Relaxed structures from a DFT study of these cases:
- a single Al adatom on graphene
- a 2-atom Al cluster on graphene
- a 3-atom Al cluster on graphene
- a 4-atom Al cluster on graphene
- a 5-atom Al cluster on graphene
- a 6-atom Al cluster on graphene

They can include metastable forms and reference structures, such as a clean host or a free molecule. Learned potentials proposed many of the starting structures, and made any amorphous part.

A slab (Al3C50, net moment 1 μB), relaxed in r2SCAN+rVV10:
53
Lattice="12.2745 0 0 6.1372 10.63 0 0 0 18.5" pbc="T T F"
C 0 0 2.005
C 2.455 0 2.006
C 4.91 0 2.008
C 7.365 0 2.008
C 9.82 0 2.005
C 1.227 0.709 2.002
C 3.682 0.708 2.006
C 6.137 0.708 2.009
C 8.592 0.708 2.006
C 11.047 0.709 2.002
C 1.229 2.126 1.992
C 3.683 2.125 2.002
C 6.137 2.126 2.008
C 8.592 2.126 2.003
C 11.046 2.126 1.994
C 2.456 2.833 1.992
C 4.91 2.834 2.005
C 7.364 2.834 2.006
C 9.819 2.835 1.995
C 12.275 2.833 1.988
C 2.456 4.251 1.988
C 4.91 4.252 2.001
C 7.365 4.252 2.005
C 9.818 4.252 1.994
C 12.274 4.252 1.978
C 3.683 4.961 1.994
C 6.137 4.961 2.005
C 8.591 4.961 2.001
C 11.046 4.961 1.988
C 13.502 4.961 1.978
C 3.683 6.378 1.995
C 6.138 6.378 2.006
C 8.593 6.378 2.004
C 11.047 6.38 1.99
C 13.501 6.379 1.988
C 4.91 7.086 2.003
C 7.365 7.086 2.008
C 9.82 7.087 2.001
C 12.273 7.088 1.99
C 14.73 7.087 1.994
C 4.91 8.504 2.006
C 7.365 8.504 2.009
C 9.819 8.505 2.006
C 12.274 8.505 2.001
C 14.73 8.504 2.001
C 6.137 9.212 2.008
C 8.592 9.213 2.008
C 11.047 9.213 2.006
C 13.502 9.213 2.004
C 15.957 9.213 2.005
Al 11.774 3.992 5.273
Al 13.973 5.284 5.276
Al 12.86 4.654 7.42

A slab (Al3C50, net moment 1 μB), relaxed in r2SCAN+rVV10:
53
Lattice="12.2745 0 0 6.1372 10.63 0 0 0 18.5" pbc="T T F"
C 0 0 2.005
C 2.455 0 2.002
C 7.365 0 1.979
C 9.821 0.001 1.994
C 1.228 0.709 2.005
C 3.682 0.708 1.993
C 6.136 0.707 1.976
C 8.593 0.71 1.985
C 11.048 0.709 2
C 1.228 2.126 2.005
C 3.682 2.126 1.994
C 6.138 2.126 1.985
C 8.593 2.128 1.986
C 11.047 2.127 2.002
C 2.455 2.835 2.002
C 4.909 2.835 1.992
C 7.366 2.836 1.988
C 9.82 2.835 1.998
C 12.275 2.834 2.007
C 2.455 4.252 2.006
C 4.91 4.253 2
C 7.365 4.252 1.999
C 9.82 4.253 2.004
C 12.274 4.252 2.008
C 3.682 4.961 2.005
C 6.137 4.96 2.003
C 8.592 4.961 2.004
C 11.047 4.96 2.008
C 13.502 4.96 2.009
C 3.683 6.378 2.006
C 6.137 6.378 2.008
C 8.592 6.378 2.008
C 11.047 6.378 2.007
C 13.502 6.378 2.006
C 4.91 7.087 2.007
C 7.364 7.087 2.009
C 9.819 7.087 2.007
C 12.274 7.086 2.004
C 14.729 7.086 2.004
C 4.91 8.504 2.005
C 7.365 8.504 2.009
C 9.819 8.504 2.003
C 12.274 8.503 1.995
C 14.73 8.504 1.996
C 6.137 9.213 2.007
C 8.592 9.213 2.005
C 11.047 9.211 1.993
C 13.502 9.211 1.99
C 15.957 9.213 1.997
C 11.046 10.629 1.986
Al 5.932 1.667 5.308
Al 13.741 10.365 5.289
Al 6.78 0.691 7.443

A slab (Al3C50), relaxed in PBEsol:
53
Lattice="12.294 0 0 6.147 10.6469 0 0 0 18.5294" pbc="T T F"
C 2.456 4.255 1.937
C 12.297 4.255 1.938
C 13.523 4.968 1.928
C 13.523 6.386 1.927
C 12.297 7.099 1.942
C 14.75 7.099 1.943
C 2.463 0.003 2.01
C 4.921 0.003 1.976
C 7.377 0.003 1.974
C 9.833 0.003 1.977
C 12.29 0.003 2.011
C 1.229 0.709 2.003
C 3.692 0.71 1.977
C 6.15 0.712 1.981
C 8.603 0.712 1.982
C 11.061 0.71 1.978
C 1.229 2.126 1.966
C 3.686 2.129 1.963
C 6.147 2.129 2.004
C 8.606 2.129 2.005
C 11.067 2.128 1.965
C 2.457 2.836 1.953
C 4.913 2.836 1.984
C 7.377 2.837 2.037
C 9.84 2.836 1.986
C 12.295 2.836 1.954
C 4.905 4.251 2.009
C 9.847 4.252 2.01
C 3.679 4.965 1.96
C 11.074 4.966 1.961
C 11.075 6.386 1.972
C 15.971 6.386 1.973
C 4.905 7.099 2.046
C 9.847 7.1 2.046
C 9.843 8.527 2.02
C 12.297 8.521 1.956
C 14.75 8.52 1.957
C 17.204 8.526 2.021
C 11.069 9.231 1.977
C 13.524 9.229 1.957
C 15.978 9.231 1.979
C 7.376 4.255 2.085
C 6.136 4.96 2.088
C 8.616 4.96 2.087
C 6.128 6.388 2.112
C 8.625 6.388 2.111
C 6.134 9.235 2.068
C 8.619 9.236 2.067
C 7.376 7.092 2.215
C 7.377 8.534 2.181
Al 5.934 5.804 4.441
Al 8.827 5.825 4.438
Al 7.363 8.08 4.507

A slab (Al3C50, net moment 0.2 μB), relaxed in rev-vdW-DF2:
53
Lattice="12.3195 0 0 6.1598 10.669 0 0 0 18.5679" pbc="T T F"
C 2.462 4.264 1.945
C 12.322 4.265 1.947
C 13.551 4.978 1.937
C 13.552 6.399 1.936
C 12.322 7.113 1.949
C 2.467 0.002 2.009
C 4.93 0.002 1.988
C 7.392 0.002 1.993
C 9.854 0.002 1.991
C 12.316 0.003 2.01
C 1.232 0.711 2.005
C 3.699 0.712 1.985
C 6.162 0.713 1.998
C 8.621 0.713 1.999
C 11.084 0.712 1.987
C 1.232 2.131 1.976
C 3.694 2.133 1.973
C 6.159 2.133 2.017
C 8.624 2.133 2.018
C 11.089 2.134 1.976
C 2.463 2.842 1.963
C 4.924 2.843 1.992
C 7.392 2.843 2.047
C 9.859 2.843 1.995
C 12.32 2.843 1.965
C 4.918 4.261 2.008
C 9.865 4.262 2.01
C 3.688 4.976 1.962
C 11.095 4.977 1.963
C 11.097 6.399 1.972
C 16.007 6.399 1.975
C 4.918 7.114 2.043
C 9.866 7.114 2.041
C 14.781 7.113 1.951
C 9.862 8.543 2.013
C 12.322 8.537 1.969
C 14.781 8.537 1.971
C 17.241 8.543 2.016
C 11.091 9.25 1.984
C 13.551 9.248 1.975
C 16.012 9.25 1.986
C 7.392 4.264 2.086
C 6.151 4.972 2.086
C 8.632 4.972 2.083
C 6.144 6.401 2.11
C 8.64 6.4 2.11
C 6.149 9.254 2.054
C 8.635 9.253 2.053
C 7.392 7.11 2.189
C 7.392 8.548 2.152
Al 5.917 5.817 4.559
Al 8.881 5.869 4.561
Al 7.366 8.124 4.602

A slab (Al3C50, net moment 1.5 μB), relaxed in PBEsol:
53
Lattice="12.294 0 0 6.147 10.6469 0 0 0 18.5294" pbc="T T F"
C 0 -0.001 2
C 2.461 -0.001 2.004
C 4.919 0.001 1.998
C 9.833 -0.001 1.981
C 1.231 0.707 2.01
C 3.689 0.708 2.004
C 6.147 0.711 1.99
C 8.605 0.708 1.98
C 11.063 0.707 1.994
C 1.234 2.123 2.028
C 3.689 2.127 2.01
C 6.146 2.13 1.987
C 8.604 2.128 1.976
C 11.06 2.123 2.012
C 2.461 2.831 2.028
C 4.919 2.839 1.999
C 7.376 2.84 1.98
C 9.83 2.836 1.988
C 12.294 2.833 2.049
C 2.464 4.255 2.049
C 4.92 4.259 1.994
C 7.375 4.258 1.981
C 9.828 4.257 2.012
C 12.292 4.258 2.037
C 3.695 4.97 2.011
C 6.148 4.969 1.981
C 8.604 4.969 1.994
C 11.059 4.972 2.05
C 13.525 4.97 2.037
C 3.694 6.391 1.988
C 6.148 6.388 1.98
C 8.604 6.389 2
C 11.062 6.396 2.028
C 4.92 7.1 1.976
C 7.377 7.098 1.988
C 9.833 7.1 2.01
C 12.289 7.104 2.028
C 14.759 7.103 2.012
C 4.918 8.519 1.98
C 7.377 8.518 1.991
C 9.835 8.519 2.004
C 12.293 8.52 2.011
C 14.754 8.52 1.994
C 6.147 9.229 1.988
C 8.605 9.227 1.998
C 11.063 9.229 2.004
C 13.524 9.229 2
C 15.984 9.228 1.981
C 13.522 10.646 1.988
C 13.524 6.395 2.05
Al 11.734 3.94 4.526
Al 14.077 5.304 4.527
Al 12.904 4.622 6.713

A slab (Al3C50, net moment 1.1 μB), relaxed in rev-vdW-DF2:
53
Lattice="12.3195 0 0 6.1598 10.669 0 0 0 18.5679" pbc="T T F"
C 0 0 2.011
C 2.465 0 2.014
C 4.928 0 2.016
C 7.391 -0.001 2.015
C 9.855 0 2.009
C 1.233 0.711 2.009
C 3.696 0.711 2.014
C 6.16 0.711 2.016
C 8.623 0.711 2.011
C 11.087 0.71 2.006
C 1.234 2.132 2
C 3.696 2.133 2.009
C 6.159 2.134 2.015
C 8.623 2.133 2.006
C 11.086 2.132 2.001
C 2.464 2.842 2
C 4.928 2.845 2.011
C 7.391 2.845 2.011
C 9.854 2.844 1.998
C 12.32 2.843 2.002
C 2.466 4.266 2.001
C 4.929 4.268 2.006
C 7.391 4.267 2.009
C 9.854 4.267 2
C 12.319 4.267 1.993
C 3.698 4.979 2.001
C 6.16 4.979 2.009
C 8.623 4.979 2.006
C 11.086 4.981 2.001
C 13.552 4.979 1.993
C 3.698 6.402 1.998
C 6.16 6.401 2.011
C 8.623 6.401 2.011
C 11.087 6.405 1.999
C 13.551 6.404 2.002
C 4.929 7.113 2.006
C 7.392 7.113 2.015
C 9.855 7.113 2.008
C 12.317 7.114 1.999
C 14.786 7.114 2.001
C 4.928 8.536 2.011
C 7.392 8.536 2.016
C 9.856 8.536 2.014
C 12.319 8.536 2.009
C 14.784 8.536 2.006
C 6.16 9.247 2.015
C 8.624 9.246 2.016
C 11.087 9.247 2.014
C 13.552 9.246 2.011
C 16.016 9.246 2.009
Al 11.796 3.977 5.035
Al 14.057 5.302 5.036
Al 12.916 4.655 7.205

A slab (Al4C50, net moment 2 μB), relaxed in r2SCAN+rVV10:
54
Lattice="12.2745 0 0 6.1372 10.63 0 0 0 18.5" pbc="T T F"
C 7.364 0 1.939
C 8.592 0.71 1.948
C 2.454 -0.001 2.013
C 4.909 -0.001 1.977
C 9.818 -0.001 1.974
C 1.228 0.709 2.017
C 3.683 0.71 1.999
C 6.139 0.709 1.951
C 11.048 0.709 1.996
C 1.227 2.125 2.018
C 3.681 2.126 2.003
C 6.136 2.125 1.968
C 8.591 2.125 1.966
C 11.046 2.126 2.001
C 2.456 2.836 2.017
C 4.911 2.835 1.994
C 7.366 2.835 1.974
C 9.82 2.835 1.991
C 12.276 2.835 2.016
C 2.454 4.252 2.019
C 4.909 4.251 2.009
C 7.364 4.251 1.999
C 9.819 4.251 2.008
C 12.274 4.251 2.018
C 3.684 4.962 2.017
C 6.139 4.961 2.01
C 8.593 4.961 2.009
C 11.048 4.961 2.016
C 13.503 4.962 2.019
C 3.681 6.378 2.014
C 6.136 6.377 2.018
C 8.591 6.377 2.018
C 11.046 6.377 2.014
C 13.501 6.378 2.01
C 4.911 7.087 2.015
C 7.366 7.087 2.02
C 9.821 7.087 2.015
C 12.276 7.088 2.005
C 14.73 7.088 2.004
C 4.908 8.503 2.007
C 7.364 8.503 2.02
C 9.819 8.503 2.008
C 12.273 8.504 1.984
C 14.728 8.504 1.983
C 6.138 9.213 2.014
C 8.593 9.213 2.016
C 11.048 9.213 1.987
C 13.503 9.214 1.964
C 15.958 9.213 1.985
C 6.136 10.629 2.012
Al 5.311 0.444 5.634
Al 9.495 0.866 5.628
Al 7.26 2.071 5.823
Al 13.682 9.865 5.79

A slab (Al4C50, net moment 2 μB), relaxed in r2SCAN+rVV10:
54
Lattice="12.2745 0 0 6.1372 10.63 0 0 0 18.5" pbc="T T F"
C 9.821 2.836 1.938
C 9.819 4.25 1.943
C -0.001 -0.001 2.004
C 2.454 -0.001 2.019
C 4.909 -0.001 2.019
C 7.364 0 2.005
C 9.818 0 1.99
C 1.229 0.709 2.008
C 3.683 0.71 2.02
C 6.138 0.709 2.01
C 8.593 0.71 1.985
C 11.048 0.71 1.982
C 1.226 2.126 1.998
C 3.681 2.126 2.018
C 6.136 2.126 2.002
C 8.592 2.126 1.962
C 11.045 2.126 1.957
C 2.456 2.836 2.011
C 4.911 2.835 2.013
C 7.366 2.835 1.978
C 12.275 2.836 1.971
C 2.454 4.252 2.011
C 4.909 4.251 2.014
C 7.364 4.251 1.979
C 12.273 4.251 1.975
C 3.683 4.961 2.018
C 6.139 4.961 2.004
C 8.594 4.961 1.967
C 11.048 4.961 1.964
C 13.503 4.961 2
C 3.681 6.377 2.02
C 6.136 6.377 2.013
C 8.591 6.378 1.991
C 11.046 6.377 1.989
C 13.501 6.377 2.01
C 4.911 7.087 2.021
C 7.366 7.087 2.01
C 9.821 7.087 1.997
C 12.276 7.087 2.007
C 14.731 7.088 2.019
C 4.909 8.504 2.017
C 7.364 8.503 2.018
C 9.819 8.503 2.014
C 12.273 8.503 2.016
C 14.728 8.504 2.016
C 6.138 9.213 2.016
C 8.593 9.213 2.019
C 11.048 9.213 2.018
C 13.503 9.213 2.015
C 15.958 9.214 2.011
Al 11.45 1.822 5.633
Al 8.66 4.967 5.639
Al 8.988 2.446 5.798
Al 11.121 4.34 5.821

A slab (Al4C50, net moment 2 μB), relaxed in r2SCAN+rVV10:
54
Lattice="12.2745 0 0 6.1372 10.63 0 0 0 18.5" pbc="T T F"
C 4.91 0 1.946
C 6.138 0.709 1.946
C -0.001 -0.001 2.014
C 2.454 0 1.99
C 7.364 0 1.961
C 1.228 0.71 2.007
C 3.684 0.708 1.969
C 8.593 0.709 1.985
C 11.048 0.709 2.014
C 1.227 2.126 2.011
C 3.682 2.125 1.984
C 6.136 2.125 1.969
C 8.592 2.126 1.995
C 11.047 2.126 2.016
C 2.456 2.835 2.004
C 4.91 2.834 1.984
C 7.365 2.835 1.99
C 9.821 2.835 2.012
C 12.276 2.835 2.018
C 2.454 4.252 2.013
C 4.909 4.251 2.004
C 7.363 4.252 2.007
C 9.818 4.252 2.016
C 12.274 4.252 2.018
C 3.683 4.961 2.013
C 6.137 4.962 2.011
C 8.592 4.961 2.015
C 11.048 4.96 2.017
C 13.503 4.961 2.016
C 3.681 6.377 2.016
C 6.136 6.378 2.018
C 8.591 6.378 2.015
C 11.046 6.377 2.007
C 13.501 6.378 2.01
C 4.91 7.087 2.018
C 7.365 7.088 2.016
C 9.82 7.086 2.004
C 12.275 7.087 1.998
C 14.73 7.087 2.009
C 4.909 8.504 2.017
C 7.365 8.504 2.012
C 9.819 8.503 1.986
C 12.274 8.504 1.974
C 14.728 8.504 1.998
C 6.138 9.213 2.016
C 8.594 9.214 1.995
C 11.048 9.214 1.961
C 13.502 9.213 1.974
C 15.957 9.212 2.006
C 15.956 10.629 2.003
Al 7.418 1.219 5.606
Al 10.198 9.297 5.605
Al 12.735 9.443 5.742
Al 4.881 1.071 5.754

A slab (Al4C50), relaxed in r2SCAN+rVV10:
54
Lattice="12.2745 0 0 6.1372 10.63 0 0 0 18.5" pbc="T T F"
C 2.454 0 1.909
C 7.365 0 1.928
C 9.82 0.002 1.932
C 12.273 0.002 1.921
C 1.229 0.709 1.909
C 3.684 0.707 1.921
C 6.137 0.707 1.932
C 8.592 0.708 1.928
C 11.047 0.711 1.924
C 1.227 2.126 1.928
C 8.591 2.126 1.948
C 11.047 2.128 1.93
C 9.82 2.836 1.949
C 12.273 2.835 1.939
C 9.821 8.504 1.939
C 12.274 8.503 1.949
C 8.593 9.213 1.928
C 11.047 9.21 1.93
C 13.503 9.213 1.948
C 11.047 10.628 1.924
C 3.682 2.121 1.97
C 6.135 2.121 1.984
C 2.452 2.829 1.979
C 4.91 2.822 2.047
C 7.367 2.832 2.004
C 9.819 4.252 1.965
C 12.273 4.252 1.956
C 8.596 4.962 2.015
C 11.047 4.962 1.953
C 13.497 4.96 2.005
C 8.597 6.378 2.005
C 11.047 6.378 1.953
C 13.498 6.376 2.015
C 9.821 7.087 1.956
C 12.275 7.087 1.965
C 7.367 8.509 1.979
C 14.727 8.507 2.004
C 17.184 8.516 2.047
C 6.137 9.217 1.971
C 15.96 9.218 1.984
C 7.371 4.247 2.082
C 14.72 4.245 2.071
C 7.375 7.093 2.071
C 14.722 7.091 2.082
C 4.909 4.238 2.218
C 3.671 4.954 2.221
C 6.144 4.957 2.222
C 6.148 6.385 2.221
C 15.95 6.382 2.222
C 4.91 7.101 2.218
Al 3.694 4.329 4.78
Al 6.126 7.01 4.78
Al 6.342 4.349 4.879
Al 15.752 6.989 4.879

A slab (Al4C50, net moment 0.2 μB), relaxed in r2SCAN+rVV10:
54
Lattice="12.2745 0 0 6.1372 10.63 0 0 0 18.5" pbc="T T F"
C 0 0.001 2.001
C 2.455 0 1.988
C 4.91 0.001 1.978
C 7.365 0 1.991
C 9.82 0 2.004
C 1.226 0.708 1.995
C 3.683 0.709 1.981
C 6.138 0.709 1.981
C 8.592 0.709 1.999
C 11.046 0.708 2.003
C 1.228 2.126 1.993
C 3.682 2.126 1.98
C 6.136 2.125 1.978
C 8.592 2.125 2.001
C 11.048 2.125 2.003
C 2.454 2.835 1.986
C 4.909 2.833 1.977
C 7.363 2.832 1.986
C 9.821 2.832 2.007
C 12.274 2.834 2
C 7.36 4.247 1.998
C 9.823 4.246 2.02
C 2.455 4.253 1.987
C 4.909 4.252 1.977
C 12.274 4.252 2.001
C 8.591 4.948 2.048
C 3.681 4.961 1.984
C 6.134 4.958 1.986
C 11.049 4.959 2.011
C 13.502 4.961 1.993
C 3.681 6.378 1.992
C 6.131 6.377 2.012
C 11.053 6.379 2.006
C 13.503 6.378 1.992
C 4.907 7.087 2.004
C 7.354 7.092 2.048
C 9.832 7.094 2.032
C 12.277 7.088 1.994
C 14.729 7.087 1.994
C 4.909 8.504 2.011
C 7.362 8.509 2.018
C 9.823 8.509 1.992
C 12.276 8.505 1.992
C 14.73 8.504 1.999
C 6.136 9.215 2.01
C 8.593 9.215 1.995
C 11.049 9.215 1.982
C 13.502 9.213 1.994
C 15.957 9.213 2.005
C 8.595 6.379 2.091
Al 8.471 6.342 4.429
Al 7.4 4.476 5.796
Al 9.591 8.128 5.846
Al 8.471 6.292 7.137

A slab (Al4C50, net moment 0.2 μB), relaxed in r2SCAN+rVV10:
54
Lattice="12.2745 0 0 6.1372 10.63 0 0 0 18.5" pbc="T T F"
C 0.001 -0.001 1.981
C 2.452 -0.001 1.981
C 9.827 0 1.993
C 1.227 0.71 1.984
C 3.679 0.708 1.989
C 8.605 0.716 2.034
C 11.05 0.709 1.982
C 1.228 2.126 1.993
C 3.681 2.126 2.004
C 6.135 2.133 2.022
C 8.596 2.131 2.001
C 11.049 2.127 1.991
C 2.456 2.834 2.002
C 4.909 2.837 2.008
C 7.365 2.838 2.007
C 9.822 2.837 1.988
C 12.275 2.835 1.995
C 2.455 4.252 2.004
C 4.909 4.253 2.002
C 7.364 4.253 1.997
C 9.82 4.253 1.986
C 12.275 4.253 1.997
C 3.682 4.961 2.002
C 6.136 4.961 1.998
C 8.593 4.961 1.989
C 11.048 4.96 1.989
C 13.502 4.96 2.004
C 3.683 6.377 2
C 6.137 6.378 1.994
C 8.592 6.378 1.985
C 11.046 6.377 1.988
C 13.502 6.377 2.007
C 4.909 7.086 1.996
C 7.364 7.086 1.988
C 9.82 7.085 1.982
C 12.274 7.084 1.999
C 14.73 7.085 2.007
C 4.91 8.504 1.993
C 7.364 8.504 1.984
C 9.819 8.503 1.977
C 12.271 8.499 2.009
C 14.732 8.499 2.017
C 6.138 9.213 1.985
C 8.591 9.213 1.98
C 11.042 9.211 1.986
C 13.501 9.199 2.046
C 15.959 9.212 1.999
C 11.039 10.628 2.003
C 7.368 0 2.094
C 6.126 0.714 2.057
Al 7.222 0.045 4.428
Al 9.326 0.228 5.84
Al 11.212 10.571 5.794
Al 7.183 0.066 7.139

A slab (Al4C50, net moment 2 μB), relaxed in r2SCAN+rVV10:
54
Lattice="12.2745 0 0 6.1372 10.63 0 0 0 18.5" pbc="T T F"
C 7.365 0 1.942
C 0 0 2.012
C 2.455 0 2.013
C 4.911 0 1.978
C 9.819 0 1.976
C 1.227 0.709 2.017
C 3.682 0.709 1.999
C 6.138 0.709 1.953
C 8.591 0.709 1.951
C 11.047 0.709 1.997
C 1.228 2.126 2.018
C 3.683 2.126 2.003
C 6.138 2.126 1.968
C 8.592 2.126 1.966
C 11.047 2.126 2.001
C 2.455 2.835 2.016
C 4.91 2.835 1.993
C 7.365 2.834 1.974
C 9.819 2.834 1.991
C 12.275 2.835 2.015
C 2.455 4.252 2.018
C 4.91 4.252 2.007
C 7.365 4.252 1.998
C 9.819 4.252 2.006
C 12.275 4.252 2.017
C 3.683 4.961 2.016
C 6.137 4.96 2.009
C 8.592 4.96 2.008
C 11.047 4.961 2.015
C 13.502 4.961 2.018
C 3.682 6.378 2.013
C 6.137 6.378 2.017
C 8.592 6.378 2.017
C 11.047 6.378 2.013
C 13.502 6.378 2.01
C 4.91 7.087 2.014
C 7.365 7.086 2.019
C 9.82 7.086 2.014
C 12.274 7.087 2.005
C 14.729 7.087 2.005
C 4.909 8.504 2.007
C 7.365 8.504 2.019
C 9.82 8.504 2.008
C 12.275 8.504 1.985
C 14.729 8.504 1.985
C 6.137 9.212 2.014
C 8.592 9.213 2.015
C 11.047 9.212 1.989
C 13.502 9.213 1.967
C 15.957 9.213 1.987
Al 5.287 0.537 5.634
Al 9.486 0.954 5.631
Al 7.246 2.152 5.791
Al 13.663 9.967 5.762

A slab (Al4C50, net moment 2 μB), relaxed in r2SCAN+rVV10:
54
Lattice="12.2745 0 0 6.1372 10.63 0 0 0 18.5" pbc="T T F"
C 9.82 2.835 1.941
C 9.82 4.251 1.945
C 0 0 2.004
C 2.455 0 2.018
C 4.91 0 2.018
C 7.365 0 2.005
C 9.819 0 1.992
C 1.227 0.709 2.008
C 3.682 0.709 2.019
C 6.137 0.709 2.009
C 8.592 0.709 1.986
C 11.046 0.709 1.983
C 1.227 2.126 1.998
C 3.682 2.126 2.017
C 6.138 2.126 2.002
C 8.593 2.127 1.965
C 11.046 2.127 1.958
C 2.455 2.835 2.01
C 4.91 2.835 2.012
C 7.365 2.834 1.98
C 12.274 2.835 1.973
C 2.455 4.252 2.011
C 4.91 4.252 2.013
C 7.365 4.252 1.981
C 12.274 4.252 1.976
C 3.682 4.961 2.017
C 6.138 4.96 2.004
C 8.593 4.96 1.969
C 11.047 4.96 1.965
C 13.502 4.961 2
C 3.682 6.378 2.019
C 6.137 6.378 2.012
C 8.593 6.378 1.992
C 11.047 6.378 1.989
C 13.502 6.378 2.009
C 4.91 7.087 2.019
C 7.365 7.087 2.009
C 9.82 7.087 1.998
C 12.274 7.086 2.006
C 14.729 7.087 2.018
C 4.91 8.504 2.016
C 7.365 8.504 2.017
C 9.82 8.504 2.014
C 12.274 8.504 2.015
C 14.729 8.504 2.015
C 6.137 9.213 2.015
C 8.592 9.213 2.018
C 11.047 9.213 2.017
C 13.502 9.213 2.014
C 15.957 9.213 2.01
Al 11.508 1.829 5.637
Al 8.713 4.991 5.641
Al 9.05 2.472 5.769
Al 11.17 4.347 5.79

A slab (Al4C50, net moment 1.7 μB), relaxed in r2SCAN+rVV10:
54
Lattice="12.2745 0 0 6.1372 10.63 0 0 0 18.5" pbc="T T F"
C 2.455 0 2.006
C 4.909 0 1.992
C 1.229 0.708 2.01
C 3.682 0.709 1.999
C 6.135 0.708 1.987
C 8.588 0.705 1.986
C 11.049 0.699 2.011
C 1.231 2.126 2.001
C 3.683 2.126 1.998
C 6.135 2.125 1.996
C 8.582 2.121 2.011
C 11.056 2.122 2.041
C 2.457 2.836 1.997
C 4.909 2.835 2
C 7.36 2.834 2.005
C 12.284 2.838 2.003
C 2.456 4.252 1.993
C 4.91 4.251 2.003
C 7.363 4.253 2.012
C 9.819 4.264 2.017
C 12.278 4.255 1.986
C 3.683 4.961 1.998
C 6.138 4.96 2.009
C 8.59 4.965 2.011
C 11.049 4.966 1.99
C 13.504 4.962 1.985
C 3.683 6.378 1.997
C 6.138 6.378 2.007
C 8.592 6.381 2.004
C 11.047 6.38 1.989
C 13.502 6.379 1.985
C 4.91 7.086 2.002
C 7.364 7.087 2.006
C 9.819 7.088 1.999
C 12.276 7.088 1.986
C 14.73 7.087 1.99
C 4.91 8.503 2
C 7.365 8.504 2.005
C 9.819 8.505 1.999
C 12.274 8.504 1.986
C 14.728 8.504 1.986
C 6.138 9.211 2.004
C 8.591 9.212 2.005
C 11.047 9.212 1.993
C 13.502 9.211 1.983
C 15.957 9.211 1.99
C 6.139 10.627 2.008
C 13.5 10.628 1.982
C 15.956 10.626 1.99
C 9.815 2.837 2.055
Al 10.27 2.599 4.41
Al 8.401 1.273 5.702
Al 12.079 3.961 5.741
Al 10.256 2.573 6.932

A slab (Al4C50, net moment 0.3 μB), relaxed in r2SCAN+rVV10:
54
Lattice="12.2745 0 0 6.1372 10.63 0 0 0 18.5" pbc="T T F"
C 2.455 0 1.988
C 4.91 0.002 1.979
C 7.365 0 1.991
C 9.819 0 2.005
C 12.274 0.001 2.001
C 1.227 0.709 1.995
C 3.683 0.709 1.982
C 6.138 0.709 1.981
C 8.592 0.709 1.998
C 11.047 0.708 2.002
C 1.227 2.126 1.995
C 3.682 2.126 1.982
C 6.136 2.125 1.975
C 8.592 2.125 1.996
C 11.048 2.125 2
C 2.455 2.835 1.989
C 4.91 2.834 1.977
C 7.364 2.832 1.978
C 9.821 2.832 2.001
C 12.275 2.834 2
C 7.36 4.246 1.986
C 9.823 4.246 2.014
C 2.454 4.252 1.99
C 4.909 4.252 1.978
C 12.275 4.252 2.002
C 8.592 4.948 2.04
C 3.682 4.961 1.987
C 6.135 4.958 1.983
C 11.049 4.96 2.012
C 13.502 4.961 1.996
C 6.13 6.377 2.012
C 11.053 6.378 2.01
C 13.503 6.378 1.995
C 15.955 6.378 1.994
C 4.907 7.087 2.005
C 9.832 7.094 2.035
C 12.278 7.088 1.997
C 14.73 7.087 1.996
C 7.362 8.51 2.019
C 9.823 8.51 1.993
C 12.276 8.505 1.994
C 14.729 8.504 2.001
C 17.183 8.505 2.012
C 6.135 9.215 2.01
C 8.593 9.216 1.995
C 11.049 9.215 1.983
C 13.503 9.213 1.996
C 15.957 9.213 2.007
C 8.594 6.378 2.09
C 7.354 7.093 2.051
Al 8.497 6.364 4.427
Al 7.455 4.498 5.812
Al 9.633 8.157 5.831
Al 8.538 6.324 7.147

A slab (Al4C50, net moment 2 μB), relaxed in PBEsol:
54
Lattice="12.294 0 0 6.147 10.6469 0 0 0 18.5294" pbc="T T F"
C 7.376 0 1.945
C 0 0 2.015
C 2.459 0 2.016
C 4.918 0 1.981
C 9.834 0 1.979
C 1.229 0.71 2.02
C 3.688 0.71 2.002
C 6.148 0.71 1.956
C 8.605 0.71 1.954
C 11.064 0.71 2
C 1.23 2.13 2.021
C 3.689 2.13 2.006
C 6.147 2.129 1.971
C 8.605 2.129 1.97
C 11.065 2.13 2.005
C 2.459 2.839 2.019
C 4.918 2.839 1.996
C 7.376 2.839 1.977
C 9.835 2.839 1.994
C 12.294 2.839 2.018
C 2.459 4.259 2.021
C 4.918 4.259 2.011
C 7.377 4.258 2.001
C 9.835 4.259 2.01
C 12.294 4.259 2.02
C 3.688 4.969 2.019
C 6.147 4.968 2.012
C 8.606 4.968 2.011
C 11.065 4.968 2.018
C 13.524 4.969 2.021
C 3.688 6.388 2.016
C 6.147 6.388 2.02
C 8.606 6.388 2.02
C 11.065 6.388 2.016
C 13.523 6.389 2.013
C 4.918 7.098 2.017
C 7.376 7.098 2.022
C 9.835 7.098 2.018
C 12.294 7.098 2.008
C 14.753 7.098 2.008
C 4.917 8.518 2.011
C 7.376 8.517 2.022
C 9.835 8.518 2.012
C 12.294 8.518 1.989
C 14.753 8.518 1.988
C 6.147 9.227 2.017
C 8.606 9.227 2.018
C 11.065 9.227 1.992
C 13.523 9.228 1.97
C 15.982 9.227 1.991
Al 5.295 0.538 5.643
Al 9.501 0.955 5.64
Al 7.258 2.155 5.8
Al 13.685 9.982 5.771
